Relaxed structures: C2/m Al2O3(100) on Cmc21 Al4CO4(010)

3 cells of Al2O3(100) on 1 of Al4CO4(010), with [001] along [100]; the film is strained by +4.2% and +2.2% in the plane and −2.9% along its normal. The learned potential PET-MAD placed the film on the substrate, for up to three pairs of terminations. DFT then relaxed up to 6 Å on each side of the interface, with the rest of the substrate held and the rest of the film rigid, and the same atoms of each slab alone.

The interface (88 Al, 10 C and 112 O atoms), relaxed in r2SCAN+rVV10:
210
Lattice="5.7319 0 0 0 9.0732 0 0 0 57.6" pbc="T T F"
O 2.862 0.694 7.241
C 5.728 2.744 7.755
Al 1.529 1.727 8.02
Al 4.195 1.728 8.019
Al 2.863 8.577 8.695
O 2.862 2.646 8.85
O 1.36 0.247 9.122
O 4.367 0.248 9.121
Al 0.001 4.031 9.062
O 2.864 7.087 9.672
O 1.375 4.737 9.962
O 4.356 4.735 9.964
Al 5.729 9.025 10.13
Al 2.865 3.7 10.239
Al 1.549 6.362 10.746
Al 4.18 6.361 10.746
C 5.729 7.387 11.146
O 5.731 1.394 11.181
C 2.865 2.945 12.034
O 2.864 5.92 11.954
Al 1.32 1.898 12.326
Al 4.411 1.9 12.327
Al 0 8.337 12.846
O 1.462 0.299 13.15
O 4.27 0.299 13.15
O 0 2.708 13.213
Al 2.866 4.527 13.191
O 0 7.245 14.207
Al 2.866 9.064 14.229
O 1.462 4.835 14.27
O 4.27 4.835 14.27
Al 0 3.8 14.574
Al 1.311 6.432 15.111
Al 4.421 6.432 15.111
O 2.866 1.405 15.359
C 2.866 7.48 15.367
C 0 2.943 16.304
O 0 5.942 16.311
Al 1.555 1.895 16.559
Al 4.177 1.895 16.559
Al 2.866 8.337 17.096
O 1.404 0.299 17.4
O 4.327 0.299 17.4
Al 0 4.527 17.441
O 2.866 2.708 17.463
O 1.404 4.835 18.52
O 4.327 4.835 18.52
O 2.866 7.245 18.457
Al 0 9.064 18.479
Al 2.866 3.8 18.824
Al 1.555 6.432 19.361
Al 4.177 6.432 19.361
O 0 1.405 19.609
C 0 7.48 19.617
C 2.866 2.943 20.554
O 2.866 5.942 20.561
Al 1.311 1.895 20.809
Al 4.421 1.895 20.809
Al 0 8.337 21.346
O 1.462 0.299 21.65
O 4.27 0.299 21.65
O 0 2.708 21.713
Al 2.866 4.527 21.691
O 0 7.245 22.707
Al 2.866 9.064 22.729
O 1.462 4.835 22.77
O 4.27 4.835 22.77
Al 0.001 3.786 23.071
Al 1.317 6.434 23.604
Al 4.411 6.435 23.599
O 2.872 1.425 23.897
C 2.865 7.483 23.937
O 5.726 5.944 24.739
C 0.007 2.865 24.776
Al 1.572 1.846 25.123
Al 4.176 1.843 25.121
Al 0.014 4.512 25.799
Al 2.874 8.183 25.785
O 1.419 0.227 25.919
O 4.332 0.223 25.914
O 2.876 2.575 26.18
Al 0.009 8.619 26.717
O 1.393 4.842 26.768
O 4.403 4.812 26.83
Al 2.882 4.032 27.173
O 2.885 7.175 27.248
Al 1.534 6.216 28.047
C 0.016 7.354 28.005
Al 4.226 6.214 28.065
O 2.859 5.01 28.659
O 1.264 0.296 30.034
O 4.483 0.298 30.009
O 1.226 3.185 30.027
O 4.525 3.187 30
O 4.497 6.157 30.026
Al 0.009 7.877 29.975
O 1.242 6.162 30.05
Al 0.004 1.708 30.286
Al 0.007 4.631 30.321
Al 2.879 0.216 30.807
Al 2.881 3.218 30.754
Al 2.873 6.154 30.829
O 2.9 7.726 31.694
O 2.897 1.732 31.756
O 2.898 4.672 31.78
O 5.713 7.76 31.91
O 5.713 1.721 32.079
O 5.713 4.708 32.085
Al 0.02 0.159 32.896
Al 0.019 6.285 32.893
Al 0.017 3.206 33.019
O 1.627 0.17 33.634
Al 2.779 1.7 33.605
Al 2.776 4.713 33.623
O 1.624 6.247 33.633
Al 2.8 7.746 33.586
O 1.62 3.209 33.719
O 4.169 0.164 33.767
O 4.148 3.209 33.803
O 4.17 6.251 33.766
O 2.953 1.701 35.502
O 2.953 4.726 35.502
O 2.953 7.75 35.502
O 5.514 1.689 35.634
O 5.514 4.713 35.634
O 5.514 7.738 35.634
Al 4.34 0.176 35.664
Al 4.34 3.2 35.664
Al 4.34 6.225 35.664
Al 1.383 1.688 36.392
Al 1.383 4.713 36.392
Al 1.383 7.737 36.392
O 1.443 0.176 37.315
O 1.443 3.201 37.315
O 1.443 6.225 37.315
O 4.212 0.183 37.503
O 4.212 3.208 37.503
O 4.212 6.232 37.503
Al 4.27 1.696 38.426
Al 4.27 4.721 38.426
Al 4.27 7.745 38.426
Al 1.312 0.181 39.153
O 0.14 1.694 39.183
Al 1.312 3.206 39.153
O 0.14 4.718 39.183
Al 1.312 6.23 39.153
O 0.14 7.743 39.183
O 2.7 1.687 39.315
O 2.7 4.711 39.315
O 2.7 7.736 39.315
O 1.497 0.189 41.036
O 1.497 3.213 41.036
O 1.497 6.238 41.036
O 4.058 0.177 41.169
Al 2.884 1.688 41.198
O 4.058 3.201 41.169
Al 2.884 4.713 41.198
O 4.058 6.225 41.169
Al 2.884 7.737 41.198
Al 5.659 0.176 41.926
Al 5.659 3.2 41.926
Al 5.659 6.225 41.926
O 5.719 1.689 42.849
O 5.719 4.713 42.849
O 5.719 7.737 42.849
O 2.756 1.695 43.037
O 2.756 4.72 43.037
O 2.756 7.744 43.037
Al 2.813 0.184 43.961
Al 2.813 3.208 43.961
Al 2.813 6.233 43.961
O 4.415 0.182 44.718
Al 5.588 1.693 44.688
O 4.415 3.206 44.718
Al 5.588 4.718 44.688
O 4.415 6.23 44.718
Al 5.588 7.742 44.688
O 1.244 0.175 44.849
O 1.244 3.199 44.849
O 1.244 6.224 44.849
O 0.03 1.691 46.565
O 0.03 4.715 46.565
O 0.03 7.739 46.565
O 2.565 1.687 46.676
O 2.565 4.711 46.676
O 2.565 7.736 46.676
Al 1.406 0.175 46.757
Al 1.406 3.199 46.757
Al 1.406 6.223 46.757
Al 4.171 1.688 47.397
Al 4.171 4.713 47.397
Al 4.171 7.737 47.397
O 4.208 0.176 48.301
O 4.208 3.2 48.301
O 4.208 6.225 48.301
O 1.294 0.175 48.622
O 1.294 3.199 48.622
O 1.294 6.224 48.622
Al 1.312 1.687 49.579
Al 1.312 4.712 49.579
Al 1.312 7.736 49.579
Al 4.187 0.177 50.107
Al 4.187 3.202 50.107
Al 4.187 6.226 50.107
O 2.955 1.688 50.332
O 2.955 4.712 50.332
O 2.955 7.737 50.332
O 5.408 1.688 50.352
O 5.408 4.713 50.352
O 5.408 7.737 50.352

The strained slab of C2/m Al2O3(100) alone (48 Al and 72 O atoms), relaxed in r2SCAN+rVV10:
120
Lattice="5.7319 0 0 0 9.0732 0 0 0 33.6" pbc="T T F"
O 1.238 0.186 6.648
O 4.512 0.186 6.627
O 1.239 3.21 6.648
O 4.512 3.21 6.626
O 1.238 6.234 6.648
O 4.512 6.234 6.627
Al 0.005 1.698 6.868
Al 0.005 4.722 6.868
Al 0.005 7.747 6.868
Al 2.879 0.185 7.401
Al 2.879 3.21 7.401
Al 2.879 6.234 7.401
O 2.897 1.697 8.358
O 2.897 4.722 8.357
O 2.897 7.746 8.357
O 5.716 1.698 8.672
O 5.715 4.722 8.672
O 5.715 7.747 8.672
Al 0.022 0.186 9.579
Al 0.022 3.21 9.579
Al 0.022 6.235 9.579
Al 2.788 1.698 10.224
Al 2.788 4.723 10.224
Al 2.788 7.747 10.224
O 1.628 0.186 10.293
O 1.628 3.211 10.294
O 1.628 6.235 10.294
O 4.162 0.184 10.407
O 4.162 3.208 10.407
O 4.162 6.232 10.407
O 2.95 1.702 12.127
O 2.95 4.726 12.127
O 2.95 7.75 12.127
Al 4.337 0.176 12.289
O 5.511 1.689 12.26
Al 4.337 3.201 12.289
O 5.511 4.714 12.26
Al 4.337 6.225 12.289
O 5.511 7.738 12.26
Al 1.38 1.689 13.017
Al 1.38 4.713 13.017
Al 1.38 7.737 13.017
O 1.44 0.177 13.94
O 1.44 3.201 13.94
O 1.44 6.226 13.94
O 4.209 0.184 14.128
O 4.209 3.208 14.128
O 4.209 6.232 14.128
Al 4.267 1.697 15.052
Al 4.267 4.721 15.052
Al 4.267 7.745 15.052
Al 1.309 0.182 15.779
O 0.137 1.694 15.809
Al 1.309 3.206 15.779
O 0.137 4.719 15.809
Al 1.309 6.231 15.779
O 0.137 7.743 15.809
O 2.697 1.687 15.94
O 2.697 4.712 15.94
O 2.697 7.736 15.94
O 1.494 0.189 17.661
O 1.494 3.214 17.661
O 1.494 6.238 17.661
O 4.055 0.177 17.794
Al 2.881 1.689 17.824
O 4.055 3.201 17.794
Al 2.881 4.713 17.824
O 4.055 6.226 17.794
Al 2.881 7.737 17.824
Al 5.656 0.176 18.551
Al 5.656 3.201 18.551
Al 5.656 6.225 18.551
O 5.716 1.689 19.475
O 5.716 4.714 19.475
O 5.716 7.738 19.475
O 2.753 1.696 19.663
O 2.753 4.72 19.663
O 2.753 7.745 19.663
Al 2.811 0.184 20.586
Al 2.811 3.209 20.586
Al 2.811 6.233 20.586
O 4.413 0.182 21.343
Al 5.585 1.694 21.313
O 4.413 3.207 21.343
Al 5.585 4.718 21.313
O 4.413 6.231 21.343
Al 5.585 7.743 21.313
O 1.241 0.175 21.475
O 1.241 3.2 21.475
O 1.241 6.224 21.475
O 0.028 1.691 23.19
O 0.028 4.715 23.19
O 0.028 7.74 23.19
O 2.562 1.687 23.301
O 2.562 4.712 23.301
O 2.562 7.736 23.301
Al 1.403 0.175 23.382
Al 1.403 3.199 23.382
Al 1.403 6.224 23.382
Al 4.168 1.689 24.022
Al 4.168 4.713 24.022
Al 4.168 7.737 24.022
O 4.205 0.177 24.927
O 4.205 3.201 24.927
O 4.205 6.225 24.927
O 1.291 0.175 25.248
O 1.291 3.2 25.248
O 1.291 6.224 25.248
Al 1.309 1.688 26.205
Al 1.309 4.712 26.205
Al 1.309 7.736 26.205
Al 4.184 0.178 26.732
Al 4.184 3.202 26.732
Al 4.184 6.227 26.732
O 2.953 1.688 26.958
O 5.405 1.689 26.978
O 2.953 4.713 26.958
O 5.405 4.713 26.978
O 2.953 7.737 26.958
O 5.405 7.737 26.978
